Relaxed structures from a DFT study of these cases:
- the reaction O-H* + Hf(NMe2)4 → O-Hf(NMe2)3* + HNMe2 (Hf(NMe2)4 = tetrakis(dimethylamido)hafnium) on β-Si3N4(0001) with 6.0 OH and 6.0 NH per nm²
- the reaction N-H* + Hf(NMe2)4 → N-Hf(NMe2)3* + HNMe2 (Hf(NMe2)4 = tetrakis(dimethylamido)hafnium) on β-Si3N4(0001) with 6.0 OH and 6.0 NH per nm²
- tetrakis(dimethylamido)hafnium adsorbed on β-Si3N4(0001) with 6.0 OH and 6.0 NH per nm²

They can include metastable forms and reference structures, such as a clean host or a free molecule. Learned potentials proposed many of the starting structures, and made any amorphous part.

A slab (C8H60HfN64O9Si45), relaxed in r2SCAN+rVV10 with the first 60 atoms held:
187
Lattice="13.1581 0 0 -6.5791 11.3953 0 0 0 30" pbc="T T F"
H 10.907 0.976 6
H 6.859 1.361 6
H 1.971 1.461 6
H 4.328 4.775 6
H 0.28 5.159 6
H 8.55 5.26 6
H -2.251 8.573 6
H 6.859 8.958 6
H 1.971 9.058 6
H 4.546 1.866 6.36
H -0.657 2.727 6.36
H 9.268 3.005 6.359
H -2.033 5.664 6.36
H 5.922 6.525 6.36
H 2.69 6.803 6.359
H 4.546 9.463 6.36
H -0.657 10.323 6.36
H -3.89 10.602 6.359
N 8.772 0 7.197
Si 10.487 0.212 7.197
Si 7.731 1.378 7.197
Si 1.52 2.207 7.197
N -0.203 2.392 7.197
N 4.609 2.426 7.197
N 8.752 2.779 7.197
N 2.193 3.798 7.197
Si 3.908 4.011 7.197
Si 1.152 5.177 7.197
Si 8.099 6.006 7.197
N -1.97 6.225 7.197
N 6.376 6.19 7.197
N 2.173 6.577 7.197
N -4.386 7.597 7.197
Si -2.672 7.809 7.197
Si 7.731 8.975 7.197
Si 1.52 9.804 7.197
N -0.203 9.989 7.197
N 4.609 10.023 7.197
N -4.406 10.375 7.197
N 4.386 0 8.649
N 10.985 1.02 8.649
N 1.97 1.372 8.649
N 6.782 1.406 8.649
Si 5.059 1.591 8.649
Si -1.152 2.42 8.649
Si 9.251 3.586 8.649
N -2.193 3.798 8.649
N 4.406 4.818 8.649
N 0.203 5.205 8.649
N 8.549 5.171 8.649
Si -1.52 5.39 8.649
Si 5.427 6.218 8.649
Si 2.672 7.384 8.649
N 4.386 7.597 8.649
N -2.173 8.617 8.649
N 1.97 8.969 8.649
N 6.782 9.003 8.649
Si 5.059 9.188 8.649
Si -1.152 10.017 8.649
Si -3.908 11.183 8.649
N 8.771 0 10.119
Si 10.492 0.199 10.098
Si 7.739 1.391 10.099
Si 1.506 2.209 10.097
N -0.22 2.398 10.098
N 4.614 2.407 10.102
N 8.766 2.791 10.099
N 2.194 3.798 10.116
Si 3.914 3.995 10.098
Si 1.162 5.189 10.096
Si 8.083 6.008 10.098
N -1.965 6.208 10.1
N 6.358 6.196 10.1
N 2.187 6.59 10.101
N -4.386 7.597 10.12
Si -2.666 7.796 10.099
Si 7.74 8.988 10.098
Si 1.503 9.807 10.097
N -0.222 9.993 10.103
N 4.613 10.005 10.1
N -4.393 10.388 10.1
N 10.995 0.997 11.547
N 1.946 1.376 11.546
N 4.418 4.792 11.549
N 0.22 5.226 11.545
N 8.521 5.173 11.547
N 1.945 8.975 11.547
N 6.797 9.02 11.547
N 6.8 1.429 11.551
Si 5.079 1.585 11.567
Si -1.164 2.407 11.561
Si 9.246 3.605 11.562
Si -1.499 5.389 11.565
Si 5.414 6.203 11.564
Si 2.662 7.403 11.566
N -2.166 8.592 11.553
Si 5.077 9.184 11.564
Si -1.162 9.999 11.572
Si -3.914 11.199 11.565
N -2.192 3.801 11.662
N 4.383 7.596 11.667
N -2.192 11.392 11.668
Si 10.473 0.225 13.014
Si 7.733 1.361 13.017
Si 1.536 2.219 13.009
N -0.167 2.416 12.965
N 4.572 2.443 12.974
N 8.76 2.736 12.968
Si 3.893 4.018 13.015
Si 1.152 5.151 13.01
Si 8.114 6.013 13.014
N -2.005 6.248 12.971
N 6.411 6.213 12.97
N 2.167 6.534 12.974
Si -2.691 7.819 13.017
Si 7.728 8.953 13.013
Si 1.541 9.818 13.012
N -0.161 10.003 12.974
N 4.573 10.045 12.969
N -4.412 10.33 12.965
N 8.776 0.004 13.14
N 2.196 3.798 13.125
N 8.769 7.593 13.14
H 4.115 1.822 13.643
H 9.531 2.643 13.63
H -0.469 3.129 13.629
H -2.454 5.626 13.643
H 2.937 6.44 13.637
H 6.107 6.926 13.634
H 4.104 9.427 13.631
H -3.661 10.27 13.652
H -0.491 10.674 13.668
H 11.845 1.402 14.249
H 8.449 4.231 14.239
H 1.856 0.484 14.344
O 10.927 1.094 14.319
O 6.767 1.329 14.33
O 2.061 1.429 14.331
H 6.03 1.957 14.264
O 4.34 4.888 14.321
O 0.172 5.066 14.312
H 5.258 5.196 14.257
O 8.637 5.18 14.317
H -0.521 5.743 14.303
H 1.894 8.051 14.261
O -2.284 8.674 14.346
O 6.747 8.902 14.318
O 2.101 8.998 14.309
H 6.025 9.548 14.253
H -1.354 8.928 14.415
H -2.32 11.264 15.107
H 0.232 7.489 15.545
H -4.688 10.46 15.852
C 4.439 0.066 16.183
H -3.641 7.623 16.182
H 4.209 1.13 16.347
H -1.165 6.749 16.351
H -1.071 11.316 16.359
C -0.211 7.255 16.529
H 1.379 9.434 16.735
H 9.373 5.997 16.867
C -4.349 10.777 16.854
H 1.926 0.428 16.992
H 0.465 6.529 17.007
C -4.036 7.055 17.033
H 8.025 7.14 16.99
N -2.925 10.601 17.031
N -0.403 8.441 17.325
C 0.858 9.091 17.639
H -4.904 10.165 17.571
Hf -2.165 9.074 18.149
H 1.54 8.411 18.173
N -3.502 7.554 18.286
H 0.691 9.96 18.282
H 9.359 5.776 19.389
C 9.125 6.85 19.429
H 8.03 6.939 19.488
H 4.083 0.363 19.9
N -1.752 9.808 19.989
H -3.616 7.253 20.354
H -0.868 7.935 20.378
C -1.974 11.101 20.595
H 5.553 0.19 20.878
C -1.046 8.899 20.871
H -0.064 9.298 21.168
H -2.579 11.021 21.51
H -1.612 8.696 21.791

A slab (C6H53HfN63O9Si45), relaxed in r2SCAN+rVV10 with the first 60 atoms held:
177
Lattice="13.1581 0 0 -6.5791 11.3953 0 0 0 30" pbc="T T F"
H 10.907 0.976 6
H 6.859 1.361 6
H 1.971 1.461 6
H 4.328 4.775 6
H 0.28 5.159 6
H 8.55 5.26 6
H -2.251 8.573 6
H 6.859 8.958 6
H 1.971 9.058 6
H 4.546 1.866 6.36
H -0.657 2.727 6.36
H 9.268 3.005 6.359
H -2.033 5.664 6.36
H 5.922 6.525 6.36
H 2.69 6.803 6.359
H 4.546 9.463 6.36
H -0.657 10.323 6.36
H -3.89 10.602 6.359
N 8.772 0 7.197
Si 10.487 0.212 7.197
Si 7.731 1.378 7.197
Si 1.52 2.207 7.197
N -0.203 2.392 7.197
N 4.609 2.426 7.197
N 8.752 2.779 7.197
N 2.193 3.798 7.197
Si 3.908 4.011 7.197
Si 1.152 5.177 7.197
Si 8.099 6.006 7.197
N -1.97 6.225 7.197
N 6.376 6.19 7.197
N 2.173 6.577 7.197
N -4.386 7.597 7.197
Si -2.672 7.809 7.197
Si 7.731 8.975 7.197
Si 1.52 9.804 7.197
N -0.203 9.989 7.197
N 4.609 10.023 7.197
N -4.406 10.375 7.197
N 4.386 0 8.649
N 10.985 1.02 8.649
N 1.97 1.372 8.649
N 6.782 1.406 8.649
Si 5.059 1.591 8.649
Si -1.152 2.42 8.649
Si 9.251 3.586 8.649
N -2.193 3.798 8.649
N 4.406 4.818 8.649
N 0.203 5.205 8.649
N 8.549 5.171 8.649
Si -1.52 5.39 8.649
Si 5.427 6.218 8.649
Si 2.672 7.384 8.649
N 4.386 7.597 8.649
N -2.173 8.617 8.649
N 1.97 8.969 8.649
N 6.782 9.003 8.649
Si 5.059 9.188 8.649
Si -1.152 10.017 8.649
Si -3.908 11.183 8.649
N 8.773 0.003 10.119
Si 10.493 0.2 10.099
Si 7.739 1.391 10.099
Si 1.505 2.209 10.098
N -0.22 2.4 10.098
N 4.613 2.406 10.102
N 8.769 2.789 10.097
N 2.193 3.798 10.123
Si 3.914 3.994 10.098
Si 1.161 5.19 10.098
Si 8.083 6.007 10.096
N -1.965 6.211 10.101
N 6.357 6.194 10.1
N 2.187 6.59 10.101
N 8.768 7.596 10.116
Si -2.67 7.799 10.103
Si 7.738 8.987 10.097
Si 1.507 9.808 10.097
N -0.219 9.99 10.102
N 4.616 10.007 10.099
N -4.396 10.388 10.098
N 11.002 0.996 11.549
N 1.941 1.374 11.55
N 8.519 5.168 11.543
N 1.975 8.986 11.541
N 6.797 9.025 11.549
N 6.801 1.43 11.552
Si 5.081 1.578 11.566
Si -1.164 2.411 11.56
Si 9.248 3.601 11.558
N 4.415 4.79 11.551
N 0.22 5.229 11.55
Si -1.501 5.396 11.568
Si 5.414 6.2 11.563
Si 2.667 7.407 11.561
N -2.185 8.599 11.556
Si 5.077 9.184 11.562
Si -1.161 9.992 11.57
Si -3.911 11.199 11.559
N -2.191 3.805 11.662
N 4.389 7.594 11.666
N -2.194 11.39 11.659
N -0.139 9.991 12.931
Si 10.479 0.225 13.018
Si 7.73 1.351 13.021
Si 1.534 2.217 13.014
N -0.168 2.429 12.967
N 4.568 2.44 12.971
N 8.767 2.727 12.961
Si 3.891 4.016 13.018
Si 1.152 5.159 13.014
Si 8.114 6.009 13.006
N 6.408 6.207 12.973
N -2.009 6.251 12.978
N 2.178 6.535 12.971
Si -2.68 7.836 13.039
Si 7.732 8.95 13.012
Si 1.542 9.819 13.009
N 4.575 10.041 12.973
N -4.4 10.329 12.971
N 8.764 7.587 13.136
N 8.785 0.003 13.153
N 2.193 3.798 13.152
H 4.109 1.815 13.634
H 9.544 2.625 13.614
H -0.47 3.149 13.623
H -2.477 5.622 13.631
H 2.953 6.439 13.628
H 6.11 6.934 13.624
H 4.089 9.422 13.624
H -3.608 10.21 13.603
H -0.607 10.241 13.795
H 1.875 0.414 14.181
H 11.862 1.413 14.226
H 6.041 2.011 14.219
H 8.468 4.203 14.181
H 5.268 5.203 14.227
H 1.875 8.038 14.222
H 6.006 9.556 14.204
O 10.949 1.093 14.32
O 2.039 1.366 14.313
O 6.776 1.386 14.34
O 4.354 4.884 14.322
O 0.167 5.113 14.318
O 8.634 5.156 14.301
H -0.549 5.768 14.261
O -2.244 8.702 14.321
O 6.743 8.929 14.314
O 2.072 8.986 14.315
H 4.797 0.834 15.719
H -3.152 11.14 15.984
H 0.899 6.608 16.181
H 9.249 6.648 16.21
H 7.657 7.393 16.172
H 0.581 8.347 16.237
Hf -2.127 8.705 16.337
C 4.339 0.152 16.445
H 7.014 0.243 16.733
C 8.564 7.289 16.781
C 0.416 7.4 16.768
N -1.328 10.482 16.831
N -1.006 7.143 16.948
H -0.846 5.04 17.023
N -3.993 8.58 17.067
H 7.357 9.66 17.138
H 4.009 0.748 17.307
C -0.11 10.988 17.428
C -1.254 5.878 17.605
H -2.324 5.716 17.737
H 8.306 6.746 17.701
H 0.94 7.475 17.731
C -4.904 9.473 17.744
H 0.545 10.164 17.715
H -4.423 10.43 17.952
H 6.25 0.177 18.333
H -0.784 5.846 18.598
H 7.923 9.05 18.703

A slab (C6H53HfN63O9Si45), relaxed in r2SCAN+rVV10 with the first 60 atoms held:
177
Lattice="13.1581 0 0 -6.5791 11.3953 0 0 0 30" pbc="T T F"
H 10.907 0.976 6
H 6.859 1.361 6
H 1.971 1.461 6
H 4.328 4.775 6
H 0.28 5.159 6
H 8.55 5.26 6
H -2.251 8.573 6
H 6.859 8.958 6
H 1.971 9.058 6
H 4.546 1.866 6.36
H -0.657 2.727 6.36
H 9.269 3.005 6.359
H -2.033 5.664 6.36
H 5.922 6.525 6.36
H 2.689 6.803 6.359
H 4.546 9.463 6.36
H -0.657 10.323 6.36
H -3.89 10.602 6.359
N 8.772 0 7.197
Si 10.487 0.212 7.197
Si 7.731 1.379 7.197
Si 1.52 2.207 7.197
N -0.203 2.392 7.197
N 4.609 2.426 7.197
N 8.752 2.779 7.197
N 2.193 3.798 7.197
Si 3.908 4.011 7.197
Si 1.152 5.177 7.197
Si 8.099 6.006 7.197
N -1.97 6.225 7.197
N 6.376 6.191 7.197
N 2.173 6.577 7.197
N -4.386 7.597 7.197
Si -2.672 7.809 7.197
Si 7.731 8.975 7.197
Si 1.52 9.804 7.197
N -0.203 9.989 7.197
N 4.609 10.023 7.197
N -4.406 10.375 7.197
N 4.386 0 8.649
N 10.985 1.02 8.649
N 1.97 1.372 8.649
N 6.783 1.406 8.649
Si 5.059 1.591 8.649
Si -1.152 2.42 8.649
Si 9.251 3.586 8.649
N -2.193 3.799 8.649
N 4.406 4.818 8.649
N 0.203 5.205 8.649
N 8.549 5.171 8.649
Si -1.52 5.389 8.649
Si 5.427 6.218 8.649
Si 2.672 7.384 8.649
N 4.386 7.597 8.649
N -2.173 8.617 8.649
N 1.97 8.969 8.649
N 6.782 9.003 8.649
Si 5.059 9.188 8.649
Si -1.152 10.017 8.649
Si -3.908 11.183 8.649
N 8.773 0.007 10.117
Si 10.494 0.2 10.098
Si 7.739 1.394 10.095
Si 1.506 2.208 10.098
N -0.22 2.394 10.098
N 4.611 2.408 10.098
N 8.766 2.792 10.098
N 2.195 3.796 10.12
Si 3.915 3.998 10.102
Si 1.16 5.184 10.097
Si 8.08 6.009 10.096
N -1.965 6.208 10.101
N 6.356 6.196 10.101
N 2.182 6.588 10.099
N -4.386 7.597 10.122
Si -2.665 7.797 10.104
Si 7.74 8.987 10.098
Si 1.51 9.811 10.098
N -0.218 9.989 10.097
N 4.619 10.01 10.1
N -4.39 10.386 10.099
N 6.798 1.444 11.545
N 0.215 5.186 11.541
N 8.518 5.173 11.546
N 1.977 8.994 11.547
N 11.002 0.993 11.551
N 1.938 1.37 11.55
Si 5.075 1.589 11.561
Si -1.164 2.407 11.56
Si 9.243 3.606 11.558
N 4.416 4.791 11.555
Si -1.497 5.38 11.559
Si 5.405 6.206 11.565
Si 2.66 7.403 11.563
N -2.162 8.591 11.562
N 6.803 9.03 11.554
Si 5.078 9.183 11.562
Si -1.156 9.999 11.566
Si -3.907 11.2 11.559
N 10.961 3.796 11.66
N 4.385 7.602 11.652
N -2.189 11.394 11.66
N 2.146 6.522 12.92
N -0.139 10.049 12.937
Si 10.477 0.224 13.018
Si 7.734 1.361 13.004
Si 1.532 2.214 13.015
N -0.173 2.42 12.973
N 4.557 2.443 12.967
N 8.76 2.741 12.971
Si 3.884 4.034 13.032
Si 1.154 5.158 13.012
Si 8.109 6.017 13.007
N -2.008 6.229 12.974
N 6.408 6.224 12.967
Si -2.665 7.818 13.035
Si 7.742 8.95 13.015
Si 1.547 9.816 13.009
N 4.57 10.038 12.976
N -4.386 10.325 12.971
N 8.782 0.016 13.14
N -4.378 7.589 13.145
N 2.187 3.79 13.158
H 4.083 1.819 13.619
H 9.543 2.628 13.615
H -0.467 3.152 13.62
H -2.499 5.601 13.61
H 6.092 6.923 13.637
H 4.112 9.414 13.64
H -3.611 10.243 13.629
H -0.501 10.692 13.634
H 2.495 6.894 13.795
H 1.88 0.405 14.188
H 11.856 1.419 14.217
H 5.996 1.968 14.176
H 8.452 4.209 14.178
H -0.573 5.762 14.18
H 6.034 9.564 14.229
O 10.946 1.089 14.323
O 2.036 1.359 14.314
O 6.743 1.353 14.309
O 0.168 5.145 14.319
H 5.286 5.168 14.259
O 8.617 5.162 14.305
O -2.187 8.635 14.34
O 6.768 8.935 14.329
O 2.048 8.952 14.295
O 4.379 4.84 14.356
H 1.387 8.972 15.05
H -3.494 6.519 15.994
H 3.81 1.458 16.179
Hf -1.602 9.133 16.152
H 0.76 11.283 16.231
H 5.47 0.864 16.353
N 0.459 9.204 16.511
H 2.221 10.38 16.593
H -4.642 11.383 16.624
N -2.607 10.809 16.689
C 4.458 0.782 16.752
C 1.151 10.457 16.827
H 2.137 7.958 16.88
C -3.228 6.569 17.049
H 0.57 7.146 16.992
H -4.357 9.701 17.103
C 1.095 8.08 17.205
C -3.973 10.72 17.188
H -2.763 5.613 17.328
N -2.341 7.681 17.307
H 8.997 6.662 17.623
H 4.477 1.148 17.789
H 1.061 10.717 17.89
H -4.032 11.019 18.245
H 1.108 8.228 18.293
C -2.013 7.838 18.712
H -1.384 8.724 18.872
H -1.459 6.973 19.101
H -2.917 7.968 19.323

A slab (C6H53HfN63O9Si45), relaxed in r2SCAN+rVV10 with the first 60 atoms held:
177
Lattice="13.1581 0 0 -6.5791 11.3953 0 0 0 30" pbc="T T F"
H 10.907 0.976 6
H 6.859 1.361 6
H 1.971 1.461 6
H 4.328 4.775 6
H 0.28 5.159 6
H 8.55 5.26 6
H -2.251 8.573 6
H 6.859 8.958 6
H 1.971 9.058 6
H 4.546 1.866 6.36
H -0.657 2.727 6.36
H 9.269 3.005 6.359
H -2.033 5.664 6.36
H 5.922 6.525 6.36
H 2.689 6.803 6.359
H 4.546 9.463 6.36
H -0.657 10.323 6.36
H -3.89 10.602 6.359
N 8.772 0 7.197
Si 10.487 0.212 7.197
Si 7.731 1.379 7.197
Si 1.52 2.207 7.197
N -0.203 2.392 7.197
N 4.609 2.426 7.197
N 8.752 2.779 7.197
N 2.193 3.798 7.197
Si 3.908 4.011 7.197
Si 1.152 5.177 7.197
Si 8.099 6.006 7.197
N -1.97 6.225 7.197
N 6.376 6.191 7.197
N 2.173 6.577 7.197
N -4.386 7.597 7.197
Si -2.672 7.809 7.197
Si 7.731 8.975 7.197
Si 1.52 9.804 7.197
N -0.203 9.989 7.197
N 4.609 10.023 7.197
N -4.406 10.375 7.197
N 4.386 0 8.649
N 10.985 1.02 8.649
N 1.97 1.372 8.649
N 6.783 1.406 8.649
Si 5.059 1.591 8.649
Si -1.152 2.42 8.649
Si 9.251 3.586 8.649
N -2.193 3.799 8.649
N 4.406 4.818 8.649
N 0.203 5.205 8.649
N 8.549 5.171 8.649
Si -1.52 5.389 8.649
Si 5.427 6.218 8.649
Si 2.672 7.384 8.649
N 4.386 7.597 8.649
N -2.173 8.617 8.649
N 1.97 8.969 8.649
N 6.782 9.003 8.649
Si 5.059 9.188 8.649
Si -1.152 10.017 8.649
Si -3.908 11.183 8.649
N 8.773 0.007 10.117
Si 10.493 0.199 10.097
Si 7.742 1.397 10.095
Si 1.508 2.207 10.095
N -0.217 2.391 10.095
N 4.614 2.409 10.098
N 8.769 2.794 10.1
N 2.199 3.794 10.121
Si 3.918 3.998 10.101
Si 1.16 5.178 10.098
Si 8.081 6.007 10.099
N -1.96 6.213 10.102
N 6.356 6.195 10.1
N 2.178 6.587 10.101
N 8.769 7.596 10.119
Si -2.669 7.801 10.103
Si 7.739 8.987 10.099
Si 1.51 9.812 10.098
N -0.217 9.989 10.097
N 4.617 10.008 10.099
N -4.394 10.388 10.098
N 11.002 0.991 11.549
N 1.944 1.37 11.547
N 6.801 1.444 11.546
N 0.217 5.16 11.547
N 8.522 5.175 11.549
N 1.978 8.995 11.546
Si 5.08 1.59 11.56
Si -1.165 2.407 11.552
Si 9.249 3.611 11.562
N 4.418 4.793 11.556
Si -1.499 5.388 11.564
Si 5.412 6.209 11.566
Si 2.658 7.404 11.562
N -2.189 8.615 11.551
N 6.801 9.033 11.554
Si 5.077 9.182 11.561
Si -1.16 9.999 11.562
Si -3.905 11.197 11.558
N 4.391 0.003 11.661
N -2.191 3.796 11.656
N 4.383 7.6 11.654
N -1.977 6.275 12.934
N 2.133 6.527 12.923
N -0.142 10.045 12.934
Si 10.476 0.223 13.016
Si 7.738 1.364 13.004
Si 1.537 2.211 13.006
N -0.17 2.413 12.965
N 4.565 2.444 12.968
N 8.763 2.741 12.97
Si 3.895 4.034 13.029
Si 1.155 5.157 13
Si 8.128 6.017 13.018
N 6.418 6.228 12.963
Si -2.663 7.824 13.029
Si 7.74 8.953 13.016
Si 1.544 9.816 13.008
N 4.568 10.037 12.975
N -4.393 10.335 12.975
N 8.781 0.014 13.143
N -4.377 7.599 13.145
N 2.196 3.789 13.16
H 4.089 1.819 13.619
H 9.539 2.645 13.625
H -0.484 3.145 13.599
H 6.103 6.928 13.633
H 4.109 9.413 13.638
H -3.613 10.238 13.625
H -0.508 10.679 13.635
H -1.953 5.739 13.792
H 2.457 6.93 13.794
H 1.881 0.41 14.187
H 11.868 1.407 14.198
H 6.001 1.974 14.172
H 8.426 4.216 14.204
H 6.027 9.569 14.221
O 10.957 1.085 14.321
O 2.03 1.365 14.317
O 6.746 1.358 14.31
O 0.163 5.127 14.329
H 5.286 5.182 14.256
O 8.583 5.167 14.333
O -2.199 8.647 14.34
O 6.763 8.942 14.329
O 2.044 8.95 14.296
O 4.383 4.84 14.357
H 1.381 8.966 15.049
H 0.611 4.747 15.092
H -3.423 6.44 15.986
H 3.797 1.418 16.164
Hf -1.607 9.113 16.152
H 0.763 11.274 16.196
H 5.46 0.829 16.307
N 0.456 9.202 16.517
H 2.22 10.377 16.59
C 4.461 0.757 16.737
N -2.605 10.783 16.72
H -4.643 11.345 16.679
C 1.148 10.46 16.813
H 2.129 7.953 16.899
C -3.196 6.524 17.047
H 0.551 7.162 17.055
C 1.092 8.094 17.233
H -4.339 9.682 17.208
N -2.335 7.655 17.31
C -3.958 10.705 17.251
H -2.729 5.582 17.371
H 9.007 6.616 17.584
H 4.509 1.148 17.764
H 1.048 10.743 17.87
H 1.12 8.271 18.317
H -3.996 11.039 18.298
C -2.046 7.837 18.72
H -1.429 8.732 18.883
H -1.494 6.983 19.137
H -2.966 7.966 19.306

A slab (C8H60HfN64O9Si45), relaxed in r2SCAN+rVV10 with the first 60 atoms held:
187
Lattice="13.1581 0 0 -6.5791 11.3953 0 0 0 30" pbc="T T F"
H 10.907 0.976 6
H 6.859 1.361 6
H 1.971 1.461 6
H 4.328 4.775 6
H 0.28 5.159 6
H 8.55 5.26 6
H -2.251 8.573 6
H 6.859 8.958 6
H 1.971 9.058 6
H 4.546 1.866 6.36
H -0.657 2.727 6.36
H 9.268 3.005 6.359
H -2.033 5.664 6.36
H 5.922 6.525 6.36
H 2.69 6.803 6.359
H 4.546 9.463 6.36
H -0.657 10.323 6.36
H -3.89 10.602 6.359
N 8.772 0 7.197
Si 10.487 0.212 7.197
Si 7.731 1.378 7.197
Si 1.52 2.207 7.197
N -0.203 2.392 7.197
N 4.609 2.426 7.197
N 8.752 2.779 7.197
N 2.193 3.798 7.197
Si 3.908 4.011 7.197
Si 1.152 5.177 7.197
Si 8.099 6.006 7.197
N -1.97 6.225 7.197
N 6.376 6.19 7.197
N 2.173 6.577 7.197
N -4.386 7.597 7.197
Si -2.672 7.809 7.197
Si 7.731 8.975 7.197
Si 1.52 9.804 7.197
N -0.203 9.989 7.197
N 4.609 10.023 7.197
N -4.406 10.375 7.197
N 4.386 0 8.649
N 10.985 1.02 8.649
N 1.97 1.372 8.649
N 6.782 1.406 8.649
Si 5.059 1.591 8.649
Si -1.152 2.42 8.649
Si 9.251 3.586 8.649
N -2.193 3.798 8.649
N 4.406 4.818 8.649
N 0.203 5.205 8.649
N 8.549 5.171 8.649
Si -1.52 5.39 8.649
Si 5.427 6.218 8.649
Si 2.672 7.384 8.649
N 4.386 7.597 8.649
N -2.173 8.617 8.649
N 1.97 8.969 8.649
N 6.782 9.003 8.649
Si 5.059 9.188 8.649
Si -1.152 10.017 8.649
Si -3.908 11.183 8.649
Si 10.488 0.201 10.099
Si 7.739 1.389 10.096
Si 1.503 2.209 10.098
N -0.223 2.395 10.1
N 4.613 2.408 10.1
N 8.762 2.791 10.097
N 2.194 3.798 10.123
Si 3.916 3.998 10.1
Si 1.166 5.192 10.096
Si 8.081 6.005 10.096
N -1.957 6.21 10.102
N 6.359 6.189 10.097
N 2.185 6.593 10.102
N -4.38 7.59 10.117
Si -2.666 7.794 10.091
Si 7.737 8.98 10.105
Si 1.507 9.803 10.106
N -0.221 9.993 10.102
N 4.607 10.009 10.101
N -4.392 10.383 10.096
N 2.188 11.393 10.118
N 10.948 1.022 11.545
N 1.94 1.373 11.548
N 8.514 5.166 11.547
N -2.16 8.593 11.549
N 6.804 8.995 11.545
N 6.798 1.428 11.551
Si 5.076 1.585 11.561
Si -1.177 2.399 11.558
Si 9.25 3.603 11.556
N 4.423 4.79 11.553
N 0.23 5.225 11.553
Si -1.488 5.383 11.56
Si 5.412 6.214 11.561
Si 2.675 7.41 11.566
N 4.388 7.599 11.637
N 1.935 8.972 11.566
Si 5.089 9.193 11.571
Si -1.163 10.009 11.562
Si -3.924 11.192 11.56
N 4.38 -0.001 11.665
N -2.19 3.805 11.659
N 4.621 10.072 12.947
Si 10.479 0.198 13.021
Si 7.744 1.36 13.009
Si 1.527 2.214 13.012
N -0.173 2.423 12.961
N 4.565 2.437 12.973
N 8.772 2.736 12.971
Si 3.897 4.021 13.02
Si 1.167 5.158 13.014
Si 8.097 6.013 13.004
N -1.996 6.242 12.968
N 6.395 6.233 12.98
N 2.193 6.53 12.971
Si -2.717 7.79 12.97
Si 1.539 9.799 13.049
N -0.188 10.012 12.989
N -4.408 10.317 12.962
N 8.77 7.583 13.142
Si 7.665 8.957 13.069
N 2.197 3.79 13.16
N 2.189 11.388 13.155
H 4.076 1.814 13.616
H 9.564 2.607 13.603
H -0.49 3.126 13.627
H -2.444 5.614 13.634
H 2.963 6.453 13.635
H 6.152 7.028 13.589
H -3.622 10.232 13.601
H -0.462 10.771 13.614
H 5.087 9.697 13.784
H 1.839 0.397 14.139
H 6.02 1.996 14.181
H 8.466 4.193 14.156
H 5.261 5.275 14.166
H -1.347 9.065 14.153
O 10.926 1.081 14.326
O 2.021 1.344 14.306
O 6.755 1.369 14.311
H 11.853 1.36 14.257
O 4.376 4.886 14.317
O 0.193 5.13 14.327
O 8.609 5.149 14.302
H -0.503 5.807 14.298
H 1.832 8.007 14.253
O -2.238 8.662 14.313
O 6.734 8.893 14.337
O 1.949 8.962 14.379
H 4.739 0.21 15.056
H 7.962 8.709 15.522
H -3.232 10.801 15.765
C -2.229 11.192 15.997
H -1.435 4.654 16.084
H 8.265 6.478 16.188
H 10.087 5.291 16.284
H 0.502 11.088 16.317
N -4.743 8.57 16.465
H 0.506 6.13 16.605
N -1.384 10.161 16.558
H 4.199 0.641 16.686
C -2.059 5.323 16.69
N -1.538 6.676 16.692
Hf -2.472 8.47 16.693
H 6.818 7.235 16.86
C 7.912 7.24 16.882
H -4.989 10.6 17.038
H 6.7 9.617 17.111
C -0.14 10.664 17.097
C -0.179 6.73 17.215
H 0.199 7.758 17.206
C -5.382 9.616 17.298
H 0.411 9.863 17.59
H -2.082 4.896 17.705
H 6.256 0.059 17.84
H 8.25 7.014 17.896
H -0.131 6.362 18.251
H -5.18 9.42 18.35
N -2.646 8.577 18.731
H -2.605 10.68 18.819
H -2.69 6.506 19.093
C -2.672 9.816 19.483
C -2.748 7.45 19.635
H -3.594 9.916 20.077
H -3.696 7.461 20.197
H -1.832 9.87 20.192
H -1.94 7.46 20.382
